Relaxed structures from a DFT study of Ge on C's site at the intrinsic stacking fault on (111) in SiC (F-43m)

They can include metastable forms, forms that only their symmetry keeps from distorting, and reference structures, such as a clean host or a free molecule. Many lattices were held, and may come from another functional. Learned potentials proposed many of the starting structures, and made any amorphous part.

A periodic cell with the fault and a point defect at one site (131 C, 1 Ge and 132 Si atoms), relaxed in r2SCAN:
264
Lattice="9.2362 -5.3325 0 0 10.6651 0 0 0 27.6685" pbc="T T T"
C 4.619 -2.667 1.875
C 7.698 -2.666 1.875
C 0.002 0 1.873
C 3.08 0 1.874
C 6.159 0 1.874
C 1.541 2.665 1.874
C 4.62 2.666 1.875
C 7.699 2.666 1.874
C 0.001 5.332 1.874
C 3.08 5.332 1.874
C 6.159 5.332 1.874
C 1.541 7.998 1.875
Si 6.158 -3.555 2.5
Si 1.541 -0.889 2.498
Si 4.619 -0.889 2.498
Si 7.698 -0.889 2.5
Si 0.001 1.777 2.498
Si 3.08 1.777 2.498
Si 6.159 1.777 2.499
Si 1.541 4.442 2.498
Si 4.62 4.444 2.499
Si 7.699 4.444 2.498
Si 0.001 7.109 2.5
Si 3.08 7.109 2.5
C 6.157 -3.555 4.383
C 1.541 -0.89 4.382
C 4.618 -0.888 4.38
C 7.697 -0.889 4.383
C 0.001 1.777 4.382
C 3.08 1.777 4.382
C 6.16 1.778 4.383
C 1.541 4.441 4.38
C 4.621 4.444 4.383
C 7.7 4.444 4.38
C 0.001 7.108 4.383
C 3.08 7.108 4.383
Si 7.697 -4.444 5.006
Si 3.08 -1.779 5.006
Si 6.155 -1.776 5.006
Si 1.541 0.888 5.005
Si 4.62 0.889 5.006
Si 7.698 0.888 5.011
Si 0.001 3.555 5.006
Si 3.081 3.555 5.006
Si 6.162 3.556 5.006
Si 1.541 6.217 5.006
Si 4.619 6.221 5.011
Si 0.001 8.886 5.006
C 7.696 -4.443 6.888
C 6.151 -1.774 6.888
C 9.235 -1.778 6.888
C 1.54 0.888 6.888
C 4.621 0.89 6.889
C 7.698 0.888 6.898
C 3.082 3.555 6.888
C 6.166 3.559 6.888
C 1.541 6.212 6.888
C 4.619 6.221 6.898
C 0.002 8.885 6.888
C 3.079 8.885 6.889
Si 4.617 -2.666 7.521
Si 7.689 -2.662 7.505
Si 3.082 -0.002 7.51
Si 6.156 0.001 7.521
Si 1.54 2.668 7.51
Si 4.628 2.671 7.505
Si 7.701 2.667 7.521
Si 0.001 5.329 7.521
Si 3.08 5.329 7.521
Si 6.161 5.334 7.521
Si 1.54 7.988 7.505
Si -0.001 10.663 7.51
C 7.679 -2.656 9.38
C 3.081 -0.002 9.392
C 6.154 0.003 9.409
C 1.54 2.668 9.392
C 4.638 2.677 9.38
C 7.703 2.667 9.409
C 0 5.327 9.409
C 3.081 5.327 9.409
C 6.162 5.336 9.409
C 1.54 7.976 9.38
C 4.614 8 9.409
C -0.001 10.663 9.392
Si 6.154 -3.551 10.032
Si 9.212 -3.541 9.986
Si 4.615 -0.887 10.037
Si 7.691 -0.888 10.032
Si 3.105 1.791 9.986
Si 6.163 1.782 10.032
Si 1.54 4.438 10.037
Si 4.625 4.444 10.032
Si 7.702 4.446 10.037
Si 0.003 7.103 10.032
Si 3.077 7.103 10.032
Si 1.54 9.747 9.986
C 9.197 -3.533 11.847
C 3.119 1.8 11.848
C 1.54 9.73 11.848
C 6.153 -3.549 11.921
C 4.612 -0.885 11.932
C 7.689 -0.888 11.921
C 6.163 1.783 11.921
C 1.54 4.435 11.932
C 4.627 4.445 11.921
C 7.704 4.447 11.931
C 0.004 7.102 11.921
C 3.076 7.102 11.921
Si 1.54 0.888 12.27
Si 7.692 -4.435 12.554
Si 6.152 -1.774 12.563
Si 9.226 -1.778 12.554
Si 4.624 0.897 12.554
Si 7.697 0.888 12.555
Si 3.09 3.555 12.554
Si 6.164 3.558 12.563
Si 1.54 6.214 12.563
Si 4.619 6.221 12.555
Si 0.006 8.878 12.554
Si 3.074 8.878 12.554
Ge 1.541 0.888 14.442
C 7.698 0.888 14.447
C 4.619 6.221 14.447
C 6.147 -1.771 14.46
C 9.191 -1.717 14.456
C 4.694 0.897 14.456
C 9.207 3.485 14.456
C 3.125 3.616 14.456
C 6.169 3.561 14.46
C 1.54 6.208 14.46
C 7.622 6.23 14.456
C 3.11 8.817 14.456
Si 4.611 -0.885 15.096
Si 7.668 -0.856 15.089
Si 9.223 1.735 15.089
Si 6.202 1.786 15.089
Si 1.54 4.435 15.096
Si 7.705 4.448 15.096
Si 4.648 4.477 15.089
Si 3.093 7.068 15.089
Si 6.115 7.119 15.089
Si 9.017 -3.428 15.185
Si 3.3 1.905 15.185
Si 1.54 9.521 15.185
C 9.195 -3.531 17.049
C 4.611 -0.884 16.994
C 7.688 -0.881 16.988
C 3.122 1.802 17.049
C 6.169 1.781 16.988
C 9.235 1.766 16.988
C 1.54 4.435 16.994
C 7.705 4.448 16.994
C 4.628 4.451 16.988
C 3.081 7.098 16.988
C 6.147 7.114 16.988
C 1.54 9.727 17.049
Si 6.153 -1.775 17.617
Si 9.226 -1.76 17.642
Si 1.54 0.889 17.597
Si 4.639 0.89 17.642
Si 7.697 0.889 17.623
Si 9.228 3.537 17.642
Si 3.09 3.572 17.642
Si 6.163 3.558 17.617
Si 1.54 6.215 17.617
Si 4.619 6.221 17.623
Si 7.677 6.222 17.642
Si 3.089 8.869 17.642
C 6.159 -1.778 19.504
C 1.54 0.889 19.493
C 4.628 0.885 19.519
C 7.698 0.889 19.509
C 9.229 3.549 19.519
C -0.001 3.565 19.519
C 3.081 3.565 19.519
C 6.157 3.554 19.504
C 1.54 6.222 19.504
C 4.619 6.221 19.509
C 7.688 6.217 19.519
C 3.087 8.881 19.519
Si 4.624 -2.669 20.14
Si 7.696 -2.666 20.136
Si 0 -0.001 20.131
Si 3.08 -0.001 20.131
Si 6.163 -0.003 20.14
Si 1.54 2.667 20.131
Si 4.62 2.667 20.136
Si 7.693 2.664 20.14
Si 0.001 5.338 20.14
Si 3.079 5.338 20.14
Si 6.154 5.329 20.139
Si 1.54 7.997 20.136
C 4.622 -2.668 22.022
C 7.697 -2.666 22.019
C 0.001 0 22.016
C 3.079 0 22.016
C 6.161 -0.002 22.022
C 1.54 2.666 22.016
C 4.619 2.666 22.019
C 7.695 2.665 22.022
C 0.001 5.335 22.022
C 3.079 5.335 22.022
C 6.156 5.331 22.022
C 1.54 7.998 22.019
Si 6.159 -3.556 22.646
Si 1.54 -0.889 22.642
Si 4.619 -0.889 22.643
Si 7.699 -0.889 22.646
Si 0.001 1.777 22.642
Si 3.079 1.777 22.642
Si 6.158 1.776 22.646
Si 1.54 4.444 22.643
Si 4.618 4.443 22.646
Si 7.698 4.443 22.643
Si 0.001 7.111 22.646
Si 3.08 7.111 22.646
C 6.159 -3.556 24.528
C 1.541 -0.889 24.526
C 4.619 -0.889 24.527
C 7.699 -0.889 24.528
C 0.001 1.777 24.526
C 3.08 1.777 24.526
C 6.158 1.777 24.528
C 1.541 4.443 24.527
C 4.619 4.443 24.528
C 7.699 4.444 24.527
C 0.001 7.11 24.528
C 3.08 7.11 24.529
Si 7.699 -4.444 25.152
Si 3.08 -1.777 25.152
Si 6.159 -1.778 25.152
Si 1.541 0.889 25.15
Si 4.619 0.889 25.152
Si 7.698 0.889 25.152
Si 0.001 3.554 25.152
Si 3.08 3.554 25.152
Si 6.159 3.555 25.152
Si 1.541 6.221 25.152
Si 4.619 6.221 25.152
Si 0.001 8.888 25.152
C 7.698 -4.444 27.035
C 3.08 -1.778 27.035
C 6.158 -1.778 27.035
C 1.541 0.888 27.034
C 4.619 0.888 27.035
C 7.698 0.888 27.035
C 0.001 3.554 27.035
C 3.08 3.554 27.035
C 6.159 3.555 27.035
C 1.541 6.221 27.035
C 4.619 6.221 27.035
C 0.002 8.887 27.035
Si 4.619 -2.667 27.66
Si 7.698 -2.666 27.66
Si 0.002 0 27.659
Si 3.08 0 27.659
Si 6.159 0 27.66
Si 1.541 2.665 27.659
Si 4.62 2.666 27.66
Si 7.698 2.666 27.66
Si 0.001 5.332 27.66
Si 3.08 5.332 27.66
Si 6.159 5.333 27.66
Si 1.541 7.998 27.66

A periodic cell with the fault and a point defect at one site (131 C, 1 Ge and 132 Si atoms), relaxed in r2SCAN:
264
Lattice="9.2362 -5.3325 0 0 10.6651 0 0 0 27.6685" pbc="T T T"
Si 4.619 -2.667 -0.002
Si 7.698 -2.667 -0.002
Si 3.079 0 -0.001
Si 1.541 2.665 -0.001
Si 4.618 2.665 -0.001
Si 7.697 2.665 -0.002
Si 0.001 5.332 -0.002
Si 6.158 5.332 -0.002
Si 1.54 7.998 -0.002
C 4.619 -2.667 1.881
C 7.698 -2.667 1.881
C 0.001 -0.001 1.881
C 3.08 0 1.882
C 6.158 -0.001 1.881
C 1.54 2.665 1.882
C 4.618 2.665 1.882
C 7.698 2.665 1.881
C 0.001 5.332 1.881
C 3.08 5.332 1.881
C 6.158 5.332 1.881
C 1.54 7.998 1.881
Si 6.158 -3.556 2.506
Si 1.54 -0.889 2.506
Si 4.619 -0.889 2.506
Si 7.698 -0.889 2.506
Si 0.001 1.777 2.506
Si 3.079 1.777 2.507
Si 6.158 1.777 2.506
Si 1.54 4.443 2.506
Si 4.619 4.443 2.506
Si 7.698 4.443 2.505
Si 0.001 7.109 2.506
Si 3.08 7.109 2.506
C 6.158 -3.556 4.389
C 1.54 -0.889 4.389
C 4.619 -0.889 4.389
C 7.697 -0.889 4.389
C 0.001 1.777 4.389
C 3.079 1.777 4.39
C 6.158 1.777 4.389
C 1.54 4.443 4.389
C 4.619 4.443 4.389
C 7.698 4.443 4.389
C 0.001 7.109 4.389
C 3.08 7.109 4.389
Si 7.698 -4.444 5.013
Si 3.079 -1.779 5.013
Si 6.158 -1.778 5.013
Si 1.54 0.888 5.014
Si 4.619 0.888 5.014
Si 7.697 0.888 5.013
Si 0 3.555 5.013
Si 3.079 3.554 5.014
Si 6.159 3.555 5.013
Si 1.54 6.22 5.013
Si 4.619 6.22 5.013
Si 0.001 8.887 5.013
C 7.698 -4.443 6.896
C 6.157 -1.778 6.896
C 1.54 0.888 6.897
C 4.619 0.888 6.897
C 7.696 0.889 6.896
C 0 3.555 6.897
C 3.079 3.554 6.897
C 6.159 3.555 6.897
C 1.539 6.219 6.896
C 4.619 6.219 6.896
C 0.002 8.887 6.896
C 3.079 8.886 6.897
Si 7.696 -2.666 7.52
Si 0 -0.001 7.521
Si 3.079 -0.001 7.521
Si 6.158 -0.001 7.522
Si 9.235 0 7.52
Si 1.539 2.666 7.521
Si 4.619 2.666 7.521
Si 7.699 2.667 7.52
Si 3.079 5.332 7.522
Si 6.16 5.333 7.52
Si 1.54 7.996 7.52
Si 4.618 7.996 7.52
C 7.694 -2.664 9.403
C 0.001 -0.001 9.406
C 3.079 -0.003 9.404
C 6.158 -0.001 9.406
C 9.233 0.001 9.403
C 1.538 2.667 9.404
C 4.62 2.667 9.404
C 7.701 2.668 9.403
C 3.079 5.332 9.406
C 6.162 5.334 9.403
C 1.54 7.994 9.403
C 4.618 7.994 9.403
Si 6.158 -3.556 10.032
Si 9.231 -3.552 10.024
Si 4.618 -0.896 10.024
Si 7.696 -0.889 10.033
Si 3.079 1.777 10.025
Si 6.164 1.78 10.024
Si 1.534 4.446 10.024
Si 4.625 4.446 10.024
Si 7.698 4.444 10.033
Si 0 7.109 10.032
Si 3.079 7.108 10.033
Si 1.54 9.769 10.024
C 6.158 -3.556 11.918
C 9.225 -3.551 11.902
C 4.62 -0.902 11.902
C 7.698 -0.89 11.92
C 3.079 1.777 11.911
C 6.17 1.781 11.902
C 7.696 4.443 11.92
C 1.53 4.451 11.902
C 4.628 4.451 11.902
C 0 7.109 11.918
C 3.079 7.11 11.92
C 1.538 9.763 11.902
Si 1.515 0.873 12.507
Si 4.643 0.873 12.507
Si 3.079 3.583 12.507
Si 3.079 -1.777 12.55
Si 6.161 -1.781 12.551
Si 7.701 0.887 12.551
Si 0.002 3.553 12.55
Si 6.156 3.553 12.55
Si 9.234 3.552 12.551
Si 1.539 6.224 12.551
Si 4.619 6.224 12.551
Si 7.693 6.219 12.551
C 6.164 -1.782 14.443
C 1.502 0.866 14.374
C 4.656 0.866 14.374
C 7.703 0.884 14.443
C 3.079 3.598 14.374
C 9.231 3.551 14.443
C 1.54 6.227 14.443
C 4.618 6.227 14.443
C 7.691 6.217 14.443
C 3.079 -1.772 14.45
C 0.006 3.551 14.45
C 6.152 3.551 14.45
Si 3.079 1.777 14.798
Si 6.158 -3.556 15.079
Si 9.231 -3.565 15.075
Si 4.629 -0.89 15.075
Si 7.702 -0.892 15.08
Si 6.163 1.767 15.075
Si 7.693 4.44 15.08
Si 1.545 4.452 15.075
Si 4.613 4.452 15.075
Si 0 7.109 15.079
Si 3.079 7.114 15.08
Si 1.529 9.775 15.075
C 6.158 -3.556 16.974
C 9.161 -3.565 16.976
C 4.665 -0.95 16.976
C 7.708 -0.896 16.976
Ge 3.078 1.777 16.975
C 6.233 1.767 16.976
C 7.686 4.437 16.976
C 1.51 4.514 16.976
C 4.648 4.513 16.976
C 0 7.109 16.974
C 3.079 7.122 16.976
C 1.494 9.714 16.976
Si 3.079 -1.771 17.605
Si 6.189 -1.809 17.607
Si 7.739 0.876 17.607
Si 9.205 3.524 17.607
Si 0.007 3.551 17.605
Si 6.152 3.551 17.605
Si 7.655 6.208 17.607
Si 1.529 6.263 17.607
Si 4.629 6.263 17.607
Si 1.318 0.76 17.706
Si 4.839 0.761 17.706
Si 3.079 3.81 17.706
C 3.079 -1.773 19.494
C 6.17 -1.783 19.502
C 7.707 0.88 19.501
C 9.225 3.55 19.502
C 0.005 3.552 19.494
C 6.153 3.552 19.494
C 1.542 6.233 19.501
C 4.616 6.233 19.502
C 7.687 6.212 19.502
C 1.497 0.863 19.568
C 4.661 0.863 19.568
C 3.079 3.604 19.568
Si 4.622 -2.659 20.129
Si 7.703 -2.674 20.129
Si 3.079 -0.005 20.137
Si 1.536 2.668 20.137
Si 4.623 2.668 20.137
Si 7.692 2.658 20.129
Si 0.009 5.331 20.129
Si 6.149 5.331 20.129
Si 1.536 8.006 20.129
Si 6.187 -0.018 20.17
Si 9.207 5.315 20.171
Si 3.079 5.366 20.171
C 4.619 -2.662 22.017
C 7.702 -2.67 22.017
C 3.079 -0.001 22.023
C 6.175 -0.01 22.044
C 1.539 2.666 22.023
C 4.619 2.666 22.023
C 7.693 2.662 22.017
C 0.005 5.33 22.017
C 6.153 5.33 22.017
C 9.22 5.322 22.044
C 3.079 5.351 22.044
C 1.539 8.003 22.017
Si 6.158 -3.556 22.642
Si 3.079 1.777 22.646
Si 0.001 7.109 22.642
Si 4.622 -0.889 22.651
Si 7.708 -0.896 22.656
Si 0 1.774 22.651
Si 6.159 1.774 22.651
Si 1.542 4.445 22.651
Si 4.616 4.445 22.651
Si 7.686 4.437 22.656
Si 3.079 7.122 22.656
Si 1.537 9.776 22.651
C 6.158 -3.556 24.528
C 1.539 -0.889 24.534
C 4.619 -0.889 24.534
C 7.703 -0.893 24.537
C 0 1.776 24.534
C 3.079 1.777 24.532
C 6.158 1.776 24.534
C 1.54 4.443 24.534
C 4.618 4.443 24.534
C 7.691 4.44 24.537
C 0.001 7.109 24.528
C 3.079 7.116 24.537
Si 3.079 -1.775 25.162
Si 6.16 -1.779 25.157
Si 1.54 0.888 25.158
Si 4.619 0.888 25.158
Si 7.699 0.887 25.157
Si 0.003 3.553 25.162
Si 3.079 3.554 25.158
Si 6.155 3.553 25.162
Si 9.235 3.554 25.157
Si 1.54 6.222 25.157
Si 4.618 6.222 25.157
Si 7.696 6.219 25.157
C 7.697 -4.445 27.041
C 3.079 -1.777 27.044
C 6.159 -1.779 27.04
C 1.54 0.888 27.042
C 4.618 0.888 27.042
C 7.698 0.888 27.04
C 0.002 3.554 27.044
C 3.079 3.554 27.042
C 6.157 3.554 27.044
C 1.54 6.221 27.041
C 4.619 6.221 27.041
C 0 8.886 27.04
Si 0.001 -0.001 27.665
Si 6.158 -0.001 27.665
Si 3.079 5.332 27.665

A periodic cell with the fault and a point defect at one site (131 C, 1 Ge and 132 Si atoms), relaxed in r2SCAN:
264
Lattice="9.2362 -5.3325 0 0 10.6651 0 0 0 27.6685" pbc="T T T"
C 7.696 -2.666 1.87
C 0.002 0.001 1.866
C 3.079 -0.001 1.868
C 6.156 0.001 1.866
C 9.235 0 1.87
C 1.539 2.666 1.868
C 4.619 2.666 1.869
C 7.698 2.667 1.87
C 3.079 5.33 1.867
C 6.159 5.333 1.87
C 1.54 7.997 1.87
C 4.618 7.997 1.87
Si 6.158 -3.555 2.497
Si 1.54 -0.89 2.492
Si 4.619 -0.89 2.492
Si 7.694 -0.887 2.492
Si 0 1.778 2.492
Si 3.079 1.777 2.492
Si 6.159 1.778 2.492
Si 1.539 4.444 2.492
Si 4.619 4.444 2.492
Si 7.701 4.446 2.492
Si 0 7.11 2.497
Si 3.079 7.106 2.492
C 6.158 -3.555 4.383
C 9.235 -3.553 4.375
C 4.618 -0.891 4.375
C 7.69 -0.885 4.374
C 3.079 1.777 4.376
C 6.159 1.779 4.376
C 1.537 4.444 4.376
C 4.621 4.444 4.376
C 7.704 4.447 4.374
C 0 7.11 4.383
C 3.079 7.102 4.374
C 1.541 9.774 4.376
Si 7.699 -4.442 5.007
Si 6.156 -1.777 5.007
Si 9.227 -1.773 4.992
Si 1.538 0.887 4.997
Si 4.62 0.888 4.997
Si 7.695 0.89 5.007
Si 3.079 3.557 4.997
Si 6.167 3.56 4.992
Si 1.539 6.219 5.007
Si 4.619 6.219 5.007
Si 0.003 8.888 5.007
Si 3.079 8.877 4.992
C 7.7 -4.441 6.894
C 6.153 -1.777 6.895
C 9.218 -1.767 6.867
C 1.538 0.888 6.88
C 4.62 0.888 6.88
C 7.694 0.892 6.895
C 3.079 3.557 6.88
C 6.177 3.566 6.867
C 1.538 6.217 6.895
C 4.62 6.217 6.895
C 0.005 8.888 6.895
C 3.079 8.866 6.867
Si 7.693 -2.662 7.519
Si 0.002 0.001 7.522
Si 3.079 -0.03 7.476
Si 6.156 0.001 7.522
Si 9.231 0.001 7.519
Si 1.514 2.681 7.476
Si 4.644 2.681 7.475
Si 7.701 2.67 7.519
Si 3.079 5.33 7.522
Si 6.163 5.334 7.519
Si 1.541 7.994 7.519
Si 4.617 7.994 7.519
C 3.079 -0.048 9.34
C 1.498 2.69 9.34
C 4.659 2.69 9.34
C 7.694 -2.663 9.408
C 0 0 9.413
C 6.157 0 9.413
C 9.232 0.001 9.408
C 7.7 2.669 9.408
C 3.079 5.332 9.413
C 6.162 5.334 9.408
C 1.541 7.994 9.408
C 4.617 7.994 9.408
Si 3.079 1.777 9.752
Si 6.158 -3.555 10.037
Si 9.229 -3.556 10.037
Si 4.623 -0.894 10.037
Si 7.698 -0.889 10.045
Si 6.165 1.776 10.037
Si 7.696 4.443 10.044
Si 1.537 4.45 10.037
Si 4.621 4.451 10.037
Si 0 7.11 10.037
Si 3.079 7.111 10.045
Si 1.535 9.771 10.037
C 6.157 -3.555 11.924
C 9.16 -3.557 11.934
C 4.658 -0.954 11.934
C 7.704 -0.893 11.936
Ge 3.079 1.777 11.914
C 6.234 1.776 11.934
C 7.69 4.44 11.936
C 1.503 4.511 11.934
C 4.655 4.511 11.934
C 0 7.11 11.924
C 3.079 7.118 11.936
C 1.5 9.711 11.934
Si 3.079 -1.776 12.577
Si 6.184 -1.811 12.566
Si 7.739 0.883 12.566
Si 9.21 3.522 12.566
Si 0.001 3.554 12.577
Si 6.156 3.554 12.577
Si 7.655 6.216 12.566
Si 1.524 6.26 12.566
Si 4.634 6.261 12.566
Si 1.318 0.761 12.657
Si 4.839 0.761 12.657
Si 3.079 3.81 12.657
C 3.079 -1.77 14.472
C 6.165 -1.784 14.465
C 1.497 0.864 14.523
C 4.66 0.864 14.523
C 7.706 0.886 14.465
C 9.228 3.548 14.465
C 0.006 3.552 14.472
C 3.079 3.603 14.523
C 6.151 3.551 14.472
C 1.537 6.231 14.465
C 4.62 6.231 14.465
C 7.687 6.218 14.465
Si 6.157 -3.555 15.103
Si 9.216 -3.555 15.124
Si 4.628 -0.906 15.124
Si 7.7 -0.891 15.099
Si 3.079 1.777 15.075
Si 6.177 1.777 15.124
Si 7.693 4.442 15.099
Si 1.53 4.461 15.124
Si 4.628 4.461 15.124
Si 0 7.11 15.103
Si 3.078 7.114 15.1
Si 1.529 9.759 15.124
C 6.158 -3.555 16.994
C 9.228 -3.55 17.007
C 4.618 -0.899 17.007
C 7.694 -0.887 16.993
C 3.079 1.777 16.978
C 6.166 1.783 17.007
C 1.531 4.449 17.007
C 4.627 4.449 17.007
C 7.699 4.445 16.993
C 0 7.11 16.994
C 3.079 7.107 16.993
C 1.54 9.767 17.007
Si 6.159 -1.78 17.624
Si 9.23 -1.774 17.628
Si 1.539 0.889 17.613
Si 4.619 0.889 17.614
Si 7.7 0.889 17.624
Si 3.079 3.555 17.614
Si 6.163 3.558 17.628
Si 9.235 3.553 17.624
Si 1.538 6.224 17.624
Si 4.619 6.224 17.624
Si 7.694 6.221 17.624
Si 3.079 8.881 17.628
C 6.159 -1.778 19.506
C 9.235 -1.776 19.509
C 1.54 0.889 19.499
C 4.618 0.889 19.499
C 7.699 0.888 19.506
C 3.079 3.554 19.499
C 6.159 3.556 19.509
C 9.235 3.554 19.506
C 1.539 6.223 19.506
C 4.618 6.223 19.506
C 7.695 6.22 19.506
C 3.079 8.886 19.509
Si 4.619 -2.666 20.133
Si 7.697 -2.667 20.132
Si 0.001 0 20.128
Si 3.079 0 20.127
Si 6.157 0 20.128
Si 1.54 2.666 20.127
Si 4.618 2.666 20.127
Si 7.697 2.666 20.133
Si 0.001 5.333 20.133
Si 3.079 5.332 20.128
Si 6.157 5.333 20.133
Si 1.539 7.999 20.133
C 4.619 -2.666 22.015
C 7.697 -2.667 22.015
C 0.001 0 22.012
C 3.079 0 22.011
C 6.157 0 22.012
C 1.54 2.666 22.011
C 4.618 2.666 22.011
C 7.697 2.666 22.015
C 0.001 5.333 22.015
C 3.079 5.332 22.012
C 6.157 5.333 22.015
C 1.539 7.999 22.015
Si 6.158 -3.555 22.64
Si 1.54 -0.888 22.638
Si 4.618 -0.888 22.638
Si 7.697 -0.889 22.638
Si 0.001 1.778 22.638
Si 3.079 1.777 22.636
Si 6.157 1.778 22.638
Si 1.54 4.443 22.638
Si 4.618 4.443 22.638
Si 7.697 4.444 22.638
Si 0 7.11 22.64
Si 3.079 7.11 22.638
C 6.158 -3.555 24.523
C 1.54 -0.889 24.521
C 4.618 -0.889 24.521
C 7.697 -0.888 24.522
C 0.001 1.777 24.521
C 3.079 1.777 24.519
C 6.157 1.777 24.521
C 1.54 4.443 24.521
C 4.618 4.443 24.521
C 7.698 4.444 24.522
C 0 7.11 24.523
C 3.079 7.109 24.522
Si 7.698 -4.444 25.146
Si 3.079 -1.778 25.146
Si 6.157 -1.778 25.146
Si 1.54 0.889 25.145
Si 4.618 0.889 25.145
Si 7.697 0.889 25.146
Si 0 3.555 25.146
Si 3.079 3.554 25.145
Si 6.158 3.555 25.146
Si 1.54 6.221 25.147
Si 4.619 6.221 25.146
Si 0.001 8.888 25.146
C 7.698 -4.444 27.03
C 3.079 -1.778 27.03
C 6.157 -1.778 27.03
C 1.541 0.889 27.028
C 4.618 0.889 27.028
C 7.697 0.889 27.03
C 0 3.555 27.03
C 3.079 3.554 27.029
C 6.158 3.555 27.03
C 1.54 6.22 27.03
C 4.619 6.22 27.03
C 0.001 8.887 27.03
Si 4.619 -2.667 27.655
Si 7.697 -2.666 27.655
Si 0.001 0 27.653
Si 3.079 0 27.653
Si 6.157 0 27.653
Si 1.54 2.666 27.653
Si 4.619 2.666 27.654
Si 7.698 2.666 27.655
Si 0 5.333 27.655
Si 3.079 5.331 27.653
Si 6.159 5.333 27.655
Si 1.54 7.998 27.655
